Relaxed structures: R-3c LaCuO3(10-14) on Fd-3m Ge(110)

1 cell of LaCuO3(10-14) on 2 of Ge(110), with [1-210] along [001]; the film is strained by +4.1% and +3.5% in the plane and −2.5% along its normal. The learned potential PET-MAD placed the film on the substrate, for up to three pairs of terminations. DFT then relaxed up to 6 Å on each side of the interface, with the rest of the substrate held and the rest of the film rigid, and the same atoms of each slab alone.

The interface (10 Cu, 44 Ge, 4 H, 10 La and 30 O atoms), relaxed in r2SCAN+rVV10:
98
Lattice="0 5.658 0 -8.0016 0 0 0 0 50.4" pbc="T T F"
H -7.991 1.942 7.518
H -3.99 1.942 7.518
H -6 5.136 7.514
H -1.999 5.136 7.514
Ge -7.998 2.852 8.759
Ge -3.997 2.852 8.759
Ge -5.997 4.229 8.759
Ge -1.997 4.229 8.759
Ge -5.998 0.001 10.731
Ge -1.997 0.001 10.731
Ge -7.998 1.418 10.73
Ge -3.997 1.418 10.73
Ge -8 2.829 12.733
Ge -3.999 2.829 12.733
Ge -5.999 4.246 12.733
Ge -1.998 4.246 12.733
Ge -6.001 0 14.734
Ge -2 0 14.734
Ge -4.001 1.415 14.734
Ge 0 1.415 14.734
Ge -4.001 2.829 16.734
Ge 0 2.829 16.734
Ge -6.001 4.244 16.734
Ge -2 4.244 16.734
Ge -6.001 0 18.735
Ge -2 0 18.735
Ge -4.001 1.415 18.735
Ge 0 1.415 18.735
Ge -4.001 2.829 20.735
Ge 0 2.829 20.735
Ge -6.001 4.244 20.735
Ge -2 4.244 20.735
Ge -6.001 0 22.735
Ge -2 0 22.735
Ge -4.001 1.415 22.735
Ge 0 1.415 22.735
Ge -7.997 2.842 24.706
Ge -4 2.825 24.72
Ge -5.992 4.245 24.763
Ge -2.004 4.245 24.761
Ge -7.99 1.389 26.647
Ge -4.01 1.405 26.698
Ge -1.996 0.007 26.782
Ge -5.999 5.639 26.801
Ge -7.967 2.744 28.644
Ge -3.991 2.818 28.678
Ge -1.96 4.165 28.75
Ge -6.015 4.201 28.835
O -7.958 1.608 30.009
O -3.93 1.734 30.086
O -6.147 4.818 30.515
O -1.938 4.768 30.484
Cu -7.955 4.393 31.344
La -5.937 1.456 31.519
La -1.894 1.486 31.521
Cu -3.527 4.229 31.475
O -7.723 2.892 32.539
O -3.681 0.197 32.556
O -4.422 3.09 32.624
O -0.247 0.105 32.71
O -5.91 1.137 33.983
Cu -3.98 1.528 33.988
Cu -7.984 1.585 33.995
O -2.068 1.949 33.98
La -5.888 4.312 34.143
La -1.855 4.428 34.209
O -7.742 3.11 35.193
O -3.715 5.608 35.235
O -0.253 0.291 35.44
O -4.275 2.822 35.443
La -5.999 1.531 36.671
La -1.998 1.541 36.672
O -1.985 4.044 36.674
Cu -7.999 4.365 36.672
Cu -3.997 4.365 36.672
O -6.011 4.68 36.67
O -3.8 0.291 37.832
O -7.79 2.77 37.834
O -4.25 3.133 38.197
O -0.251 5.603 38.202
O -6.049 1.234 39.327
Cu -0.043 1.516 39.299
Cu -4.045 1.557 39.297
O -2.059 1.845 39.326
La -6.045 4.367 39.308
La -2.048 4.366 39.308
O -3.856 0.016 40.328
O -7.851 3.061 40.327
O -0.333 0.218 41.017
O -4.334 2.869 41.021
O -2.133 4.07 41.846
La -6.177 1.486 41.903
La -2.179 1.595 41.902
Cu -0.15 4.208 41.929
Cu -4.153 4.532 41.935
O -6.143 4.673 41.852
O -4.055 0.477 42.859
O -0.056 2.605 42.855

The strained slab of R-3c LaCuO3(10-14) alone (10 Cu, 10 La and 30 O atoms), relaxed in r2SCAN+rVV10:
50
Lattice="0 5.658 0 -8.0016 0 0 0 0 25.6" pbc="T T F"
O -7.922 0.408 6.638
O -3.921 2.575 6.638
La -5.805 1.432 7.587
La -1.805 1.553 7.587
Cu -3.834 4.169 7.56
Cu -7.835 4.473 7.56
O -1.843 4.05 7.654
O -5.842 4.593 7.653
O -3.666 0.19 8.492
O -7.667 2.794 8.492
O -4.078 3.025 9.168
O -0.077 5.618 9.167
O -5.913 1.223 10.165
Cu -7.921 1.522 10.189
Cu -3.92 1.465 10.191
O -1.913 1.764 10.164
La -5.922 4.334 10.163
La -1.921 4.31 10.163
O -7.74 3.123 11.276
O -3.739 5.52 11.278
O -0.135 0.308 11.696
O -4.131 2.684 11.7
La -5.979 1.489 12.786
La -1.979 1.499 12.787
O -1.965 4.003 12.788
Cu -7.979 4.324 12.787
Cu -3.977 4.324 12.786
O -5.992 4.638 12.784
O -3.78 0.249 13.946
O -7.77 2.728 13.948
O -4.23 3.091 14.311
O -0.231 5.561 14.316
O -6.03 1.193 15.441
Cu -4.026 1.515 15.411
Cu -0.023 1.475 15.413
O -2.039 1.804 15.44
La -6.025 4.325 15.422
La -2.029 4.325 15.423
O -7.832 3.019 16.441
O -3.837 5.632 16.442
O -0.313 0.177 17.131
O -4.315 2.827 17.135
La -6.158 1.444 18.017
La -2.16 1.554 18.017
O -2.114 4.029 17.961
Cu -0.131 4.167 18.043
Cu -4.134 4.491 18.049
O -6.123 4.632 17.966
O -4.036 0.436 18.973
O -0.037 2.563 18.97

The interface (10 Cu, 44 Ge, 4 H, 10 La and 30 O atoms), relaxed in r2SCAN+rVV10:
98
Lattice="0 5.658 0 -8.0016 0 0 0 0 50.4" pbc="T T F"
H -7.991 1.942 7.492
H -3.99 1.942 7.492
H -6 5.136 7.489
H -1.999 5.136 7.489
Ge -7.998 2.852 8.734
Ge -3.997 2.852 8.734
Ge -5.997 4.229 8.734
Ge -1.997 4.229 8.734
Ge -5.998 0.001 10.706
Ge -1.997 0.001 10.706
Ge -7.998 1.418 10.705
Ge -3.997 1.418 10.705
Ge -8 2.829 12.708
Ge -3.999 2.829 12.708
Ge -5.999 4.246 12.708
Ge -1.998 4.246 12.708
Ge -6.001 0 14.709
Ge -2 0 14.709
Ge -4.001 1.415 14.709
Ge 0 1.415 14.709
Ge -4.001 2.829 16.709
Ge 0 2.829 16.709
Ge -6.001 4.244 16.709
Ge -2 4.244 16.709
Ge -6.001 0 18.709
Ge -2 0 18.709
Ge -4.001 1.415 18.709
Ge 0 1.415 18.709
Ge -4.001 2.829 20.71
Ge 0 2.829 20.71
Ge -6.001 4.244 20.71
Ge -2 4.244 20.71
Ge -6.001 0 22.71
Ge -2 0 22.71
Ge -4.001 1.415 22.71
Ge 0 1.415 22.71
Ge -0.009 2.861 24.664
Ge -5.987 4.232 24.706
Ge -2.025 4.242 24.712
Ge -3.998 2.781 24.771
Ge -6.068 0.046 26.643
Ge -1.952 0.008 26.688
Ge -0.021 1.498 26.683
Ge -4.004 1.352 26.825
Ge -1.845 4.122 28.614
Ge -6.152 4.194 28.556
Ge -4.031 3.004 28.686
Ge -7.968 2.535 28.886
O -5.935 5.007 30.166
O -1.875 4.966 30.224
O -4.18 2.623 30.473
Cu -5.922 3.268 31.281
Cu -1.72 3.334 31.355
La -3.848 0.385 31.547
La -7.851 0.329 31.571
O -7.75 3.551 31.708
O -1.822 1.697 32.257
O -5.92 1.76 32.444
O -2.183 4.614 32.845
O -5.37 4.657 32.781
O -7.821 0.101 33.965
Cu -5.771 0.384 34.037
Cu -1.859 0.443 34.029
O -3.817 0.787 34.108
La -7.689 3.228 34.135
La -3.743 3.282 34.19
O -1.532 1.99 35.144
O -5.612 4.498 35.315
O -6.1 1.709 35.395
O -2.055 4.769 35.509
La -7.84 0.417 36.698
La -3.839 0.427 36.699
O -3.825 2.931 36.7
Cu -5.838 3.251 36.698
Cu -1.838 3.252 36.699
O -7.852 3.566 36.696
O -1.629 1.656 37.86
O -5.641 4.835 37.858
O -2.099 4.512 38.082
O -6.132 2.016 38.227
Cu -5.883 0.445 39.317
Cu -1.89 0.414 39.295
O -3.865 0.762 39.298
La -3.909 3.232 39.302
O -7.903 0.12 39.359
La -7.948 3.193 39.366
O -5.669 4.569 40.353
O -2.151 4.678 40.485
O -1.669 1.855 40.843
O -6.108 1.701 41.022
O -7.894 3.502 41.829
La -7.914 0.214 41.945
La -3.931 0.328 41.878
O -3.907 2.926 41.886
Cu -5.891 3.34 41.95
Cu -1.919 3.378 41.962
O -5.827 4.954 42.873
O -1.996 4.978 42.932

The strained slab of R-3c LaCuO3(10-14) alone (10 Cu, 10 La and 30 O atoms), relaxed in r2SCAN+rVV10:
50
Lattice="0 5.658 0 -8.0016 0 0 0 0 25.6" pbc="T T F"
O -5.711 4.921 6.546
O -1.89 4.901 6.598
La -7.8 0.184 7.535
Cu -5.788 3.346 7.505
Cu -1.816 3.314 7.524
La -3.791 0.286 7.617
O -3.797 2.933 7.638
O -7.812 3.487 7.661
O -1.607 1.692 8.466
O -6.016 1.799 8.572
O -5.528 4.642 9.014
O -2.043 4.575 9.121
O -7.79 0.073 10.106
La -7.758 3.156 10.116
Cu -5.81 0.386 10.181
Cu -1.82 0.42 10.177
O -3.841 0.723 10.207
La -3.79 3.207 10.195
O -1.56 1.968 11.271
O -6.117 1.725 11.517
O -5.589 4.522 11.458
O -2.043 4.792 11.661
La -7.852 0.385 12.789
La -3.852 0.394 12.79
O -3.838 2.898 12.791
Cu -5.85 3.219 12.789
Cu -1.851 3.219 12.79
O -7.865 3.534 12.787
O -5.653 4.802 13.949
O -1.642 1.623 13.951
O -2.112 4.479 14.173
O -6.145 1.984 14.318
Cu -5.896 0.412 15.408
Cu -1.903 0.381 15.386
O -3.878 0.729 15.39
La -3.922 3.199 15.393
O -7.915 0.087 15.45
La -7.96 3.16 15.457
O -5.682 4.537 16.445
O -2.164 4.645 16.576
O -1.681 1.822 16.934
O -6.121 1.668 17.113
O -7.906 3.469 17.92
La -7.927 0.181 18.036
La -3.944 0.295 17.969
O -3.919 2.893 17.977
Cu -5.904 3.307 18.041
Cu -1.932 3.345 18.053
O -5.84 4.922 18.964
O -2.009 4.945 19.023
